Computed properties of TlInSSe (Pmm2)

TlInSSe was derived from RbInSSe (Pmm2; itself a randomly generated crystal) by replacing Rb by Tl.

How was it computed?
Structure relaxed by PBE in the program Quantum ESPRESSO. Also run on that structure: G0W0@PBE (ABINIT). Relaxed separately: the machine-learned potential MACE-MPA-0.

Computing times, on virtual CPUs of a shared server
Method | k-points | One run
PBE (Quantum ESPRESSO) | 7×7×4 | 4.1 min on 1 CPU
r2SCAN (VASP) | 7×7×4 | not given
PBEsol0 (VASP) | 4×4×2 | not given
G0W0@PBE (ABINIT) | 3×3×2 | not given
MACE-MPA-0 | n/a | under 1 s on 1 CPU
One run is the wall time to compute the 4-atom cell from scratch, at fixed geometry with those k-points, plus any analysis of its bands, orbitals and charges, which differs between methods.

A machine-learned potential finds that this structure, once disturbed, distorts and gains at least 46 meV per atom. The G0W0@PBE k-mesh misses a band edge, which was reached by a step of 0.53 eV along the PBE bands. Spin-orbit coupling is left out of the properties listed below, though the crystal holds Tl. The formation energy's elemental references include the S8 molecule.

Where are the atoms?
The crystal is orthorhombic (Pmm2). Its primitive cell in POSCAR format:
TlInSSe
1.0
4.1052 0 0
0 4.2418 0
0 0 7.7556
S Se Tl In
1 1 1 1
Direct
0.5 0 0.795
0 0.5 0.1862
0.5 0.5 0.5042
0 0 0.9848

What does the calculation predict?
Band gap (eV): PBE gives 0.45, G0W0@PBE gives 1.16
Formation energy (eV/atom): PBE gives −0.452, MACE-MPA-0 gives −0.457
Volume per atom (Å³): PBE gives 33.76, MACE-MPA-0 gives 33.67
Harmonic-mean electron mass (m_e): PBE gives 0.279
Highest TO phonon at Γ (cm⁻¹): MACE-MPA-0 gives 248

In PBE the gap is indirect; the valence edge is mainly Se p and S p; the conduction edge is mainly Tl p and In s. The hybrid PBEsol0 in the program VASP disagrees on the band gap, giving 1.68 eV.

What is known of its stability?
At 0 K, PBE in the program VASP finds no imaginary vibration at the zone centre, though MACE-MPA-0 finds it unstable against strain.